Relaxed point defects in TiSrAu2O4 (C2/c)

Each is one defect in a periodic cell, named by the atoms that it adds and removes. Nearby atoms may have rearranged, and its site needn't be the most stable one. Unless it was free, the lattice is the bulk crystal's, which may come from another functional.

One O vacancy (Au20O39Sr10Ti10, charge +2), loosely relaxed in r2SCAN:
79
Lattice="-7.8272 -3.504 5.4166 3.2243 -3.504 10.9692 -6.2929 10.5121 -0.0453" pbc="T T T"
Ti -0.528 0.883 1.051
Au -3.522 2.691 1.106
Sr -6.896 7.962 1.329
Au -3.562 6.076 1.493
O -1.576 2.371 1.577
O -1.464 -0.308 2.359
O -6.179 4.074 3.222
O -6.228 1.306 3.726
O -6.174 8.467 3.712
Au -10.606 7.801 3.838
Au -4.341 4.453 3.915
Sr -1.623 2.617 3.999
Ti -7.509 2.683 4.036
Sr -7.056 6.096 4.226
Ti -1.35 -1.015 4.262
Au -4.364 0.861 4.286
O -8.685 8.024 4.417
O -8.686 1.289 4.49
O -2.503 4.864 4.545
O -8.635 4.198 4.81
O -2.466 0.484 4.916
O -13.347 6.346 5.895
O -6.89 2.986 5.954
O -0.774 -0.788 6.111
O -6.96 -1.427 6.423
Au -11.472 5.859 6.538
Au -4.968 2.678 6.575
Au 1.162 -1.041 6.734
O -7.074 5.809 6.674
Ti -8.239 4.295 6.789
Sr -2.312 -2.668 6.923
Ti -1.874 0.836 6.861
Sr -7.869 0.927 6.878
Au -5.112 -0.94 7.019
Au -5.093 6.108 7.027
O -3.044 2.312 7.079
O -9.578 5.551 7.167
O -9.449 2.772 7.524
O -3.122 6.353 7.523
O -3.264 -0.495 7.665
O -7.653 3.907 8.667
Au -5.153 -3.263 8.799
O -1.424 0.661 8.759
O -1.535 -2.165 9.202
O -7.888 1.136 9.333
Au -5.753 4.252 9.275
Sr -2.674 2.631 9.547
Ti -9.052 2.65 9.492
Au 0.407 -2.424 9.608
Ti -2.772 -0.749 9.613
Au -12.062 4.598 9.615
Sr -8.423 5.997 9.644
Au -5.935 0.93 9.803
O -3.917 4.788 9.85
O -4.03 -2.034 9.986
O 2.313 -2.815 10.216
O -10.152 4.247 10.233
O -3.995 0.74 10.385
O -8.452 3.01 11.403
O -2.221 -0.52 11.506
O -8.432 -1.412 11.678
O -2.298 2.349 12.001
O -2.138 -4.725 12.125
Sr -9.398 0.887 12.212
Au -6.599 2.657 12.151
Ti -9.754 4.365 12.221
Sr -3.451 -2.553 12.263
Ti -3.517 0.926 12.325
Au -6.582 -1.012 12.352
O -4.708 -4.786 12.602
Au -0.242 -4.224 12.721
O -4.746 2.266 12.82
O -4.744 -0.603 13.081
O -9.282 4.099 14.18
O -9.219 1.277 14.606
Au -7.359 -2.544 14.865
Ti -10.471 2.619 14.885
Sr -4.166 -4.345 14.961
Au -7.303 0.991 15.145

One O vacancy (Au20O39Sr10Ti10, charge +1, atomic moments summing to 0.7 μB), relaxed in r2SCAN:
79
Lattice="-7.8272 -3.504 5.4166 3.2243 -3.504 10.9692 -6.2929 10.5121 -0.0453" pbc="T T T"
Au -3.49 2.593 1.15
Sr -6.924 7.948 1.311
Au -3.562 6.089 1.503
O -1.521 2.29 1.605
O -1.483 -0.37 2.338
O -6.148 4.045 3.232
O -6.235 1.267 3.699
O -6.168 8.412 3.69
Au -10.602 7.824 3.84
Au -4.284 4.397 3.89
Sr -1.419 2.586 4.025
Ti -7.445 2.682 4.066
Ti -1.303 -0.992 4.216
Sr -7.031 6.089 4.199
Au -4.34 0.876 4.251
O -8.665 8.053 4.379
O -8.693 1.339 4.481
O -2.435 4.822 4.485
O -8.631 4.232 4.84
O -2.438 0.512 4.9
O -13.309 6.322 5.918
O -6.894 2.979 5.968
O -0.763 -0.759 6.097
O -6.902 -1.292 6.267
Ti -8.16 -2.632 6.595
Au -4.992 2.641 6.598
O -7.073 5.827 6.636
Au 1.166 -1.031 6.685
Au -11.468 5.952 6.701
Sr -7.944 0.941 6.845
Ti -8.283 4.352 6.797
Sr -2.314 -2.65 6.874
Ti -1.87 0.83 6.875
Au -5.091 -0.888 7.003
Au -5.103 6.127 7.04
O -3.084 2.267 7.124
O -9.564 5.628 7.301
O -9.452 2.821 7.527
O -3.14 6.37 7.553
O -3.236 -0.519 7.675
O -7.67 3.979 8.685
O -1.401 0.661 8.753
Au -6.14 -2.792 8.88
O -1.375 -2.145 9.104
O -7.813 1.198 9.285
Au -5.774 4.296 9.297
Ti -9.012 2.674 9.494
Au 0.511 -2.459 9.639
Ti -2.731 -0.888 9.589
Sr -2.675 2.584 9.571
Au -12.035 4.634 9.577
Sr -8.535 6.101 9.615
O -3.832 -2.308 9.804
Au -5.887 0.887 9.791
O -3.909 4.765 9.843
O -10.137 4.235 10.232
O 2.373 -2.875 10.325
O -3.964 0.611 10.391
O -8.467 2.96 11.438
O -2.198 -0.624 11.52
O -8.46 -1.352 11.758
O -2.287 2.304 12.004
O -2.153 -4.712 12.105
Sr -3.603 -2.574 12.21
Sr -9.562 0.894 12.231
Au -6.607 2.585 12.171
Ti -9.714 4.368 12.222
Ti -3.491 0.86 12.316
Au -6.597 -0.956 12.386
O -4.718 -4.816 12.55
Au -0.252 -4.221 12.691
O -4.725 2.218 12.782
O -4.741 -0.593 13.1
O -9.286 4.122 14.189
O -9.226 1.278 14.623
Sr -4.311 -4.35 14.914
Au -7.358 -2.518 14.866
Ti -10.476 2.628 14.91
Au -7.309 1.013 15.182

One Sr vacancy (Au20O40Sr9Ti10, charge -2), relaxed in r2SCAN:
79
Lattice="-7.8272 -3.504 5.4166 3.2243 -3.504 10.9692 -6.2929 10.5121 -0.0453" pbc="T T T"
Au -3.561 2.481 1.147
Sr -6.592 7.86 1.343
Ti -0.385 0.755 1.355
Au -3.517 6.1 1.501
O -1.684 2.022 1.607
O -1.613 -0.732 2.149
O -6.201 4.127 3.265
O -6.216 1.265 3.748
O -6.222 8.243 3.76
Au -4.299 4.441 3.894
Au -10.629 7.976 3.917
Ti -1.151 -0.843 4.091
Ti -7.473 2.64 4.136
Sr -7.493 6.081 4.077
Au -4.285 0.962 4.213
Au -4.306 7.935 4.294
O -8.708 8.301 4.417
O -2.365 0.677 4.809
O -8.718 4.114 4.84
O -13.243 6.311 5.922
O -0.663 -0.602 6.039
O -6.934 2.958 5.999
O -6.935 -1.456 6.544
O -6.983 5.739 6.457
Au -5.059 2.604 6.643
Au -11.336 6.045 6.58
Au 1.224 -0.911 6.741
Ti -1.894 0.889 6.734
Sr -1.896 -2.595 6.832
Ti -8.204 4.258 6.795
Au -5.049 -1.001 6.986
Au -5.07 6.068 6.962
O -3.143 2.238 7.149
O -9.42 5.755 7.098
O -3.161 -0.603 7.582
O -9.493 2.99 7.598
O -3.167 6.39 7.606
O -1.445 0.618 8.713
O -7.731 -2.955 8.752
O -7.72 4.152 8.752
O -1.457 -2.223 9.216
Sr -8.839 -0.765 9.228
O -7.684 1.388 9.269
Au -5.843 -2.607 9.407
Au -5.821 4.435 9.397
Ti -2.7 -0.83 9.533
Sr -2.638 2.594 9.538
Ti -8.956 2.669 9.467
Sr -9.019 6.096 9.501
Au 0.458 -2.617 9.702
Au -5.792 0.994 9.718
O -10.206 1.277 9.803
O -3.933 -2.22 9.908
O -3.9 4.733 9.911
O -3.903 0.629 10.322
O 2.352 -2.955 10.35
O -10.241 4.146 10.356
O -2.216 -0.626 11.489
O -8.51 2.94 11.502
O -8.491 -1.239 11.764
O -2.188 2.186 11.934
O -2.233 -4.742 11.957
Au -6.614 2.607 12.142
Sr -9.748 0.914 12.169
Sr -3.477 -2.594 12.335
Ti -3.46 0.827 12.307
Ti -9.756 4.382 12.305
Au -6.581 -0.905 12.351
Au -0.3 -4.479 12.466
O -4.684 2.237 12.628
O -4.708 -4.751 12.755
O -4.702 -0.587 13.061
O -9.308 4.176 14.256
O -9.264 1.279 14.563
Au -7.396 -2.534 14.769
Ti -10.519 2.657 14.959
Au -7.367 0.929 15.121
Sr -4.339 -4.29 15.279
O -5.518 -2.148 15.278

One Ti vacancy (Au20O40Sr10Ti9, charge -4), loosely relaxed in r2SCAN:
79
Lattice="-7.8272 -3.504 5.4166 3.2243 -3.504 10.9692 -6.2929 10.5121 -0.0453" pbc="T T T"
Sr -6.963 8.149 1.228
Au -3.807 2.707 1.333
Au -3.677 6.249 1.563
O -2.106 2.712 2.225
O -1.805 -0.642 2.499
O -6.202 4.028 3.221
O -6.149 1.254 3.62
O -6.161 8.123 3.561
Au -10.485 7.713 3.822
Au -4.335 4.459 3.853
Ti -7.339 2.628 4.073
Sr -7.194 6.064 4.133
Ti -1.075 -0.945 4.165
Au -4.248 0.943 4.218
Sr -7.112 -1.069 4.411
O -8.612 8.005 4.485
O -2.401 0.544 4.938
O -8.688 4.128 4.864
O -13.072 6.085 5.637
O -6.971 2.861 5.986
O -0.829 -0.823 6.248
O -0.64 2.152 6.317
Au -5.055 2.537 6.648
O -7.073 5.835 6.567
Au -11.339 5.867 6.567
Sr -8.748 0.988 6.675
Au 1.104 -1.095 6.841
O -7.134 -0.743 6.79
Ti -1.909 0.82 6.759
Ti -8.289 4.396 6.788
Sr -2.481 -2.576 6.866
Au -5.088 6.108 6.904
Au -5.223 -0.598 7.229
O -3.118 2.242 7.194
O -3.111 6.329 7.345
O -9.499 5.703 7.372
O -9.579 3.06 7.566
O -3.251 -0.47 7.732
O -7.64 4.041 8.64
O -1.365 0.613 8.786
O -1.299 -2.106 9.092
Sr -8.283 -1.168 9.102
O -7.827 1.328 9.19
Au -5.71 4.268 9.204
O -7.486 -3.329 9.343
Au -5.577 -2.886 9.508
Au 0.621 -2.515 9.52
Ti -9.006 2.761 9.498
Ti -2.56 -0.818 9.551
Sr -2.422 2.634 9.586
Au -12.064 4.505 9.589
Au -5.878 1.101 9.688
O -3.827 4.618 9.744
Sr -8.381 6.13 9.651
O -3.672 -2.387 9.772
O -10.35 1.574 9.782
O 2.482 -3.043 9.912
O -3.973 0.756 10.311
O -10.126 4.383 10.253
O -8.492 2.983 11.401
O -2.424 -0.645 11.481
Sr -9.727 0.804 11.958
O -2.342 2.304 12.01
O -2.303 -4.635 12.069
Au -6.655 2.62 12.14
Ti -3.602 0.895 12.232
Ti -9.843 4.372 12.233
Sr -3.792 -2.633 12.261
Au -6.634 -0.9 12.398
Au -0.43 -4.313 12.736
O -4.768 2.286 12.728
O -4.781 -4.832 12.812
O -4.779 -0.528 13.09
O -9.163 4.035 14.093
O -9.156 1.173 14.244
Au -7.268 -2.634 14.739
Ti -10.44 2.61 14.858
Au -7.306 0.921 14.995
O -5.35 -2.32 15.21

One Au vacancy (Au19O40Sr10Ti10, charge -1), loosely relaxed in r2SCAN:
79
Lattice="-7.8272 -3.504 5.4166 3.2243 -3.504 10.9692 -6.2929 10.5121 -0.0453" pbc="T T T"
O -5.529 5.826 1.121
Au -3.625 2.446 1.263
Ti -0.442 0.835 1.449
Au -3.622 6.22 1.63
O -1.71 2.164 1.853
O -1.741 -0.578 2.124
O -6.106 4.049 3.262
O -6.113 8.325 3.548
O -6.097 1.321 3.57
Au -10.482 7.806 3.738
Au -4.164 4.292 3.814
Ti -1.026 -0.804 4.046
Ti -7.332 2.638 4.06
Sr -7.07 6.115 4.125
Sr -7.027 -0.918 4.17
Au -4.174 1.059 4.157
O -8.573 8.194 4.236
O -8.552 1.175 4.272
O -8.623 4.195 4.83
O -2.303 0.72 4.869
O -0.741 -0.698 6.03
O -7.031 2.803 6.014
O -13.338 6.296 5.963
O -7.078 -1.165 6.602
O -0.776 2.352 6.601
O -7.085 5.824 6.554
Sr -2.326 -2.578 6.704
Sr -8.64 0.889 6.698
Au -5.155 2.446 6.725
Sr -2.319 4.401 6.73
Au -11.472 5.943 6.662
Au 1.111 -1.072 6.763
Ti -1.982 0.857 6.845
Ti -8.298 4.367 6.776
Au -5.175 -0.828 7.131
Au -5.178 6.208 7.067
O -9.551 5.681 7.227
O -3.239 2.176 7.316
O -3.237 -0.541 7.641
O -9.515 2.969 7.601
O -3.246 6.459 7.63
O -7.712 -2.987 8.675
O -1.325 0.555 8.692
O -7.677 4.076 8.716
O -7.614 1.347 9.017
O -1.348 -2.191 9.05
Au -5.74 4.316 9.271
Ti -8.867 2.645 9.521
Sr -8.461 -0.923 9.602
Ti -2.681 -0.935 9.578
Au -5.7 1.077 9.616
Au -12.042 4.536 9.572
Sr -8.67 6.151 9.577
Au 0.566 -2.458 9.658
O -10.067 1.159 9.713
Sr -2.24 2.582 9.653
O -3.813 -2.28 9.821
O -3.818 4.673 9.759
O -3.841 0.715 10.342
O -10.182 4.173 10.3
O 2.44 -2.819 10.378
O -2.281 -0.688 11.55
O -8.559 2.799 11.462
O -2.361 -4.686 12.049
Sr -3.908 -2.603 12.192
Au -6.689 2.437 12.171
Ti -9.858 4.364 12.241
Sr -3.865 4.387 12.185
Ti -3.497 0.842 12.295
Au -0.44 -4.327 12.531
Au -6.7 -0.764 12.558
O -4.772 2.155 12.748
O -4.802 -4.839 12.786
O -4.762 -0.532 13.128
O -9.202 4.04 14.151
O -9.19 1.338 14.506
Au -7.234 -2.715 14.697
Ti -10.457 2.658 14.98
Au -7.269 1.064 15.081

One interstitial O atom (Au20O41Sr10Ti10, charge -2), loosely relaxed in r2SCAN:
81
Lattice="-7.8272 -3.504 5.4166 3.2243 -3.504 10.9692 -6.2929 10.5121 -0.0453" pbc="T T T"
O -5.519 5.863 1.102
Ti -0.82 1.209 1.156
Au -3.7 2.509 1.465
Au -3.62 6.251 1.637
O -1.745 -0.401 2.194
O -1.858 2.323 2.31
O -6.119 4.106 3.224
O -6.13 8.359 3.487
O -6.105 1.364 3.599
Au -4.199 4.372 3.834
Au -10.499 7.814 3.775
Ti -1.043 -0.777 4.041
Ti -7.332 2.721 4.064
Sr -7.064 6.18 4.065
Sr -7.028 -0.864 4.19
Au -4.2 1.07 4.21
O -8.582 8.203 4.247
O -8.569 4.25 4.841
O -2.337 0.704 4.924
O -13.098 6.09 5.814
O -7.025 2.796 6.03
O -0.745 -0.712 6.052
O -7.018 5.821 6.494
Sr -8.702 0.886 6.639
Au -11.303 5.884 6.629
Sr -2.272 -2.61 6.709
O -7.063 -1.23 6.654
O -0.787 2.307 6.698
Au -5.162 2.394 6.738
Au 1.118 -1.058 6.769
Ti -1.992 0.814 6.84
Ti -8.209 4.37 6.801
Sr -2.375 4.352 6.752
Au -5.118 6.2 7
Au -5.161 -0.891 7.167
O -3.252 2.101 7.325
O -9.429 5.695 7.322
O -9.511 2.993 7.609
O -3.2 6.457 7.58
O -3.216 -0.601 7.673
O -1.329 0.452 8.748
O -7.614 4.062 8.709
O -7.653 -2.959 8.877
O -7.63 1.353 9.019
O -1.342 -2.242 9.081
Au -5.634 4.215 9.187
Au -5.716 -2.747 9.369
Ti -8.883 2.642 9.515
Ti -2.539 -0.916 9.579
Au -5.703 1.074 9.608
O -3.668 4.43 9.579
Au -12.053 4.579 9.558
Au 0.479 -2.903 9.675
Sr -8.427 -0.869 9.714
Sr -2.105 2.557 9.655
Sr -8.599 6.078 9.651
O -3.796 -2.351 9.835
O -10.107 1.223 9.765
O -3.826 0.725 10.321
O -10.184 4.219 10.307
O -4.047 6.971 10.409
O -2.264 -0.702 11.511
O -8.562 2.826 11.454
O -2.354 -4.677 12.127
Au -6.686 2.505 12.144
Sr -3.91 4.588 12.062
Ti -3.543 0.925 12.242
Sr -3.874 -2.576 12.253
Ti -9.868 4.357 12.26
Au -0.452 -4.24 12.638
Au -6.689 -0.758 12.554
O -4.757 2.278 12.702
O -4.805 -4.822 12.805
O -4.744 -0.45 13.065
O -9.224 4.04 14.196
O -9.076 1.249 14.34
Au -7.235 -2.692 14.674
Au -7.191 1.061 15.022
Ti -10.352 2.541 14.973
O -5.359 -2.143 15.145
O -5.908 -4.634 16.248

One interstitial O atom (Au20O41Sr10Ti10, charge -1, atomic moments summing to 0.9 μB), loosely relaxed in r2SCAN:
81
Lattice="-7.8272 -3.504 5.4166 3.2243 -3.504 10.9692 -6.2929 10.5121 -0.0453" pbc="T T T"
O -5.522 5.853 1.107
Ti -0.802 1.14 1.282
Au -3.733 2.504 1.488
Au -3.625 6.258 1.64
O -1.749 -0.424 2.208
O -1.87 2.312 2.296
O -6.125 4.093 3.232
O -6.118 8.364 3.495
O -6.116 1.342 3.607
Au -4.204 4.369 3.832
Au -10.485 7.83 3.784
Ti -1.025 -0.793 4.065
Ti -7.338 2.704 4.062
Sr -7.073 6.173 4.056
Sr -7.075 -0.885 4.173
Au -4.212 1.052 4.222
O -8.573 8.229 4.263
O -8.56 4.244 4.849
O -2.334 0.711 4.917
O -13.066 5.998 5.795
O -0.725 -0.69 6.041
O -7.04 2.778 6.038
O -7.003 5.831 6.5
O -7.117 -1.205 6.626
Sr -8.761 0.898 6.633
Au -11.275 5.847 6.622
Sr -2.243 -2.601 6.727
Au 1.134 -1.055 6.75
O -0.804 2.32 6.697
Au -5.178 2.388 6.745
Sr -2.41 4.355 6.737
Ti -2.015 0.831 6.835
Ti -8.193 4.368 6.806
Au -5.193 -0.864 7.137
Au -5.127 6.246 7.054
O -3.269 2.111 7.334
O -9.406 5.706 7.325
O -9.512 3.003 7.613
O -3.201 6.475 7.613
O -3.233 -0.604 7.659
O -1.346 0.454 8.732
O -7.607 4.071 8.714
O -7.674 -2.937 8.758
O -7.629 1.36 9.02
O -1.277 -2.218 9.161
Au -5.634 4.242 9.182
Au -5.723 -2.748 9.284
Ti -8.883 2.642 9.512
Ti -2.555 -0.907 9.578
Au -5.699 1.08 9.601
O -3.669 4.46 9.564
Au -12.04 4.581 9.555
Sr -8.595 6.084 9.649
Sr -8.423 -0.864 9.719
Sr -2.112 2.559 9.653
Au 0.607 -2.769 9.761
O -3.797 -2.356 9.793
O -10.109 1.22 9.753
O -3.824 0.712 10.312
O -10.176 4.225 10.305
O 2.314 -3.51 10.551
O 1.815 -1.201 10.809
O -2.286 -0.703 11.521
O -8.573 2.826 11.46
O -2.346 -4.675 12.119
Au -6.692 2.501 12.143
Sr -3.91 4.567 12.052
Sr -3.888 -2.577 12.235
Ti -3.54 0.909 12.248
Ti -9.847 4.354 12.253
Au -6.698 -0.751 12.544
Au -0.452 -4.236 12.633
O -4.763 2.263 12.69
O -4.798 -4.829 12.792
O -4.753 -0.462 13.072
O -9.203 4.039 14.2
O -9.052 1.245 14.309
Au -7.251 -2.681 14.649
Au -7.172 1.048 15.011
Ti -10.291 2.515 14.954
O -5.372 -2.171 15.15

One interstitial Sr atom (Au20O40Sr11Ti10, charge +2), loosely relaxed in r2SCAN:
81
Lattice="-7.8272 -3.504 5.4166 3.2243 -3.504 10.9692 -6.2929 10.5121 -0.0453" pbc="T T T"
Au -3.515 2.583 1.244
Sr -6.271 7.897 1.396
Au -3.444 5.989 1.467
O -1.604 2.198 1.681
O -1.571 -0.696 2.136
O -6.183 4.195 3.277
O -6.129 1.393 3.658
O -6.246 8.185 3.799
Au -10.477 7.715 3.854
Ti -7.5 2.641 4.009
Au -4.284 4.476 3.976
Sr -7.656 6.061 3.988
Ti -1.141 -0.847 4.095
Sr -6.572 -0.965 4.219
Au -4.207 1.096 4.171
O -8.638 1.134 4.333
Au -4.38 7.723 4.352
O -8.69 8.302 4.481
O -2.373 0.643 4.85
O -8.748 4.024 4.847
O -0.619 -0.549 5.986
O -6.96 2.877 5.982
O -13.15 6.468 6.005
O -6.892 5.675 6.353
Au -11.241 6.165 6.548
O -6.902 -1.216 6.611
Au -5.036 2.651 6.562
Ti -8.14 -2.646 6.77
Sr -8.211 0.908 6.769
Ti -1.911 0.925 6.821
Ti -8.104 4.325 6.795
Sr -1.731 -2.608 6.877
Au -4.998 5.966 6.942
O -9.343 5.77 7.007
Au -4.979 -0.881 7.083
O -3.109 2.349 7.054
O -3.051 -0.577 7.602
O -9.435 2.876 7.624
O -3.137 6.293 7.66
O -7.665 -2.934 8.74
O -1.546 0.881 8.84
O -7.805 4.196 8.762
O -1.169 -1.91 9.162
Sr 1.18 -1.238 9.239
O -7.717 1.268 9.193
Au -5.76 -2.553 9.368
Sr -9.473 5.942 9.397
Sr -8.936 -0.907 9.503
Sr -3.221 2.667 9.499
Au -5.963 4.613 9.478
Ti -2.638 -0.718 9.554
Ti -8.984 2.601 9.56
Ti -2.743 6.186 9.652
O -3.795 -2.221 9.819
Au -5.857 0.81 9.761
O -10.187 1.228 9.969
O -4.083 4.977 10.096
O 2.63 -2.698 10.37
O -3.959 0.511 10.388
O -10.306 3.967 10.421
Au -0.543 -3.339 10.524
O -2.168 -0.61 11.546
O -8.401 2.936 11.46
Au -6.475 -4.311 11.805
O -2.095 2.172 11.789
O -8.416 -1.316 11.874
Au -6.468 2.658 12.024
O -2.255 -4.839 12.208
Sr -3.48 -2.608 12.262
Ti -3.31 0.861 12.319
Ti -9.78 4.247 12.317
Au -6.523 -0.979 12.399
Sr -9.385 0.911 12.423
O -4.546 2.312 12.504
Au -0.293 -4.642 12.676
O -4.731 -4.822 12.788
O -4.676 -0.592 13.082
O -9.13 3.859 14.161
O -9.427 1.134 14.889
Au -7.515 -2.037 15.006
Au -7.467 0.859 15.295

One interstitial Ti atom (Au20O40Sr10Ti11, charge +4), loosely relaxed in r2SCAN:
81
Lattice="-7.8272 -3.504 5.4166 3.2243 -3.504 10.9692 -6.2929 10.5121 -0.0453" pbc="T T T"
Au -3.72 2.327 1.305
Sr -6.639 7.838 1.277
Au -3.469 5.962 1.399
O -1.727 2.099 1.744
O -1.606 -0.588 2.118
O -6.062 4.194 3.206
O -6.212 1.383 3.611
O -6.139 8.405 3.639
Au -10.434 7.547 3.675
Au -4.22 4.547 3.941
Sr -6.476 -1.015 3.977
Ti -7.177 2.928 3.986
Sr -1.333 2.672 4.126
Ti -1.193 -0.906 4.192
Au -4.269 1.074 4.174
Sr -7.147 6.179 4.176
O -8.637 8.163 4.312
O -8.717 0.618 4.771
O -8.681 4.141 4.814
O -2.433 0.575 4.862
Ti -9.233 -1.024 5.375
O -6.785 3.185 5.87
O -13.317 6.449 5.96
O -0.792 -0.76 6.093
O -7.243 -1.223 6.381
Au -4.867 2.856 6.467
O -7.144 5.885 6.6
Au 1.125 -1.082 6.736
Au -11.468 6.021 6.708
Sr -2.441 -2.616 6.8
Ti -1.901 0.838 6.815
Ti -8.351 4.4 6.774
Sr -7.507 1.228 7.004
O -3.003 2.374 6.998
Au -5.156 6.092 6.993
Ti -8.012 -2.892 7.115
Au -5.245 -0.875 7.05
O -9.604 5.647 7.331
O -9.403 2.782 7.495
O -3.182 6.268 7.533
O -3.341 -0.477 7.656
O -7.679 3.973 8.622
O -1.48 0.659 8.784
O -7.716 -2.829 8.924
O -1.4 -2.177 9.027
Au 0.549 -2.551 9.29
Au -5.838 4.38 9.305
Au -5.748 -2.633 9.372
O -7.81 1.227 9.382
Sr -2.995 2.579 9.422
Au 0.438 0.788 9.492
Ti -9.033 2.711 9.518
Ti -2.679 6.104 9.46
Ti -2.651 -0.874 9.55
Au -12.054 4.585 9.583
Sr -8.533 6.081 9.674
O -3.81 -2.362 9.762
Au -5.914 0.835 9.86
O -4.021 4.908 9.914
O -10.233 1.37 10.042
O 2.465 -2.572 10.078
O -10.173 4.239 10.246
O -3.988 0.521 10.371
O -8.397 3.079 11.368
O -2.311 -0.777 11.531
O -2.171 2.14 11.812
O -8.389 -1.426 11.866
Au -6.511 2.712 12.038
O -2.344 -4.67 12.227
Sr -3.926 -2.63 12.217
Ti -3.454 0.872 12.209
Ti -9.857 4.316 12.205
Sr -9.261 0.957 12.325
Au -0.369 -4.364 12.592
Au -6.599 -0.967 12.575
O -4.647 2.245 12.651
O -4.802 -4.907 12.775
O -4.758 -0.526 13.218
O -9.13 3.782 14.037
O -9.352 1.145 14.785
Au -7.395 0.874 15.246

One interstitial Ti atom (Au20O40Sr10Ti11, charge +3, atomic moments summing to 0.8 μB), loosely relaxed in r2SCAN:
81
Lattice="-7.8272 -3.504 5.4166 3.2243 -3.504 10.9692 -6.2929 10.5121 -0.0453" pbc="T T T"
Au -3.782 2.355 1.387
Au -3.448 5.982 1.442
Sr -6.34 7.855 1.363
O -1.731 2.095 1.489
O -1.564 -0.636 2.091
O -6.088 4.393 3.314
O -6.253 1.391 3.702
Au -10.5 7.723 3.73
O -6.236 8.277 3.764
Sr -1.222 2.649 4.035
Au -4.214 4.642 4.047
Sr -7.709 6.184 4.009
Ti -1.169 -0.84 4.126
Ti -7.086 3.026 4.053
Sr -6.614 -1.014 4.172
Au -4.28 1.09 4.205
O -8.744 8.359 4.387
O -2.407 0.667 4.851
O -8.677 3.987 4.863
O -6.858 2.969 6.008
O -13.15 6.435 5.989
O -0.732 -0.634 6.064
O -6.944 5.753 6.32
O -7.007 -1.232 6.643
Au -4.927 2.714 6.565
Sr -8.066 1.011 6.727
Au -11.277 6.085 6.663
Sr -2.171 -2.512 6.84
Au 1.146 -1.042 6.775
Ti -1.872 0.915 6.82
Ti -8.149 4.396 6.832
Au -4.95 5.877 6.769
Ti -7.984 -2.827 6.931
O -2.996 2.423 7.011
Au -5.112 -0.8 7.149
O -9.394 5.74 7.198
O -3.069 6.194 7.53
O -9.424 2.885 7.564
O -3.21 -0.447 7.667
Au 0.379 -3.114 8.728
O -7.688 4.154 8.714
O -7.723 -2.887 8.814
O -1.542 0.808 8.811
O -1.494 -2.082 9.236
O -7.778 1.278 9.151
Au -5.826 -2.571 9.447
Au 0.372 0.72 9.378
Sr -3.103 2.639 9.431
Au -5.855 4.561 9.438
Ti -8.994 2.708 9.508
Ti -2.7 -0.804 9.603
Au -12.138 4.475 9.684
Sr -8.822 6.169 9.659
Au -5.921 0.888 9.752
O -3.926 -2.241 9.915
O -10.151 1.32 10.043
O -3.984 4.94 10.022
O 2.618 -2.713 10.345
O -10.225 4.186 10.291
O -4.034 0.594 10.412
Ti 1.338 -1.468 10.544
O -8.371 3.062 11.359
O -2.377 -0.722 11.647
O -8.339 -1.353 11.845
O -2.103 2.117 11.79
Au -6.472 2.782 11.983
O -2.324 -4.67 12.174
Ti -3.426 0.905 12.217
Ti -9.813 4.329 12.233
Sr -3.918 -2.616 12.342
Sr -9.202 0.955 12.346
Au -0.327 -4.384 12.526
O -4.59 2.357 12.539
Au -6.553 -0.898 12.605
O -4.789 -4.937 12.816
O -4.716 -0.444 13.296
O -9.144 3.84 14.08
O -9.323 1.123 14.829
Ti -10.466 2.59 14.919
Au -7.387 0.76 15.293
O -5.636 -3.415 15.497

One interstitial Au atom (Au21O40Sr10Ti10, charge +3), loosely relaxed in r2SCAN:
81
Lattice="-7.8272 -3.504 5.4166 3.2243 -3.504 10.9692 -6.2929 10.5121 -0.0453" pbc="T T T"
Au -3.567 2.557 1.181
O -5.666 5.955 1.29
Ti -0.466 0.876 1.351
O -1.683 2.256 1.792
Au -3.819 6.481 2.032
O -1.739 -0.458 2.192
O -6.137 4.01 3.241
O -6.054 1.341 3.56
O -6.113 8.335 3.593
Au -10.456 7.72 3.709
Au -4.204 4.235 3.812
Ti -7.351 2.615 4.009
Sr -6.909 -0.949 4.128
Ti -1.078 -0.84 4.077
Au -4.161 1.096 4.149
Sr -7.052 6.094 4.134
O -8.568 8.188 4.213
O -8.681 4.13 4.841
O -2.316 0.676 4.865
O -0.711 -0.715 6.021
O -7.019 2.818 5.955
O -13.353 6.284 5.966
O -7.033 -1.216 6.562
O -0.79 2.318 6.603
Au -5.155 2.435 6.65
O -7.106 5.812 6.575
Au -11.474 5.944 6.624
Sr -2.338 -2.601 6.713
Au 1.167 -1.093 6.665
Sr -8.377 0.907 6.727
Ti -1.993 0.856 6.814
Ti -8.316 4.378 6.794
Sr -2.326 4.396 6.755
Au -5.156 -0.787 7.116
Au -5.206 6.222 7.12
O -9.577 5.683 7.236
O -3.266 2.158 7.265
O -3.233 -0.533 7.666
O -9.603 2.991 7.689
O -3.269 6.46 7.669
O -7.643 -2.973 8.677
O -1.315 0.482 8.658
O -7.68 4.012 8.677
O -1.334 -2.213 9.094
O -7.657 1.324 9.089
Au -5.706 -2.738 9.225
Au -5.757 4.267 9.227
Ti -8.937 2.622 9.533
Sr -8.598 -0.915 9.594
Ti -2.582 -0.907 9.554
Sr -2.53 2.576 9.621
Sr -8.583 6.077 9.625
Au 0.563 -2.469 9.712
Au -5.767 1.049 9.705
O -10.137 1.161 9.746
Au -12.08 4.579 9.675
O -3.805 -2.331 9.768
O -3.879 4.701 9.781
O -10.203 4.193 10.32
O 2.44 -2.802 10.38
O -3.9 0.673 10.397
Au 0.064 1.724 10.96
O -2.231 -0.664 11.494
O -8.607 2.804 11.485
O -2.342 -4.704 12.126
Sr -3.853 -2.607 12.211
Au -6.764 2.387 12.205
Sr -4.014 4.435 12.215
Ti -3.586 0.877 12.331
Ti -9.83 4.323 12.27
Au -6.723 -0.757 12.528
Au -0.456 -4.227 12.632
O -4.798 -4.849 12.742
O -4.871 2.148 12.802
O -4.788 -0.528 13.094
O -9.174 3.948 14.154
Au -7.102 -3.002 14.312
O -9.23 1.229 14.553
Ti -10.445 2.609 14.996
O -5.258 -2.47 15.051
Au -7.345 0.915 15.159
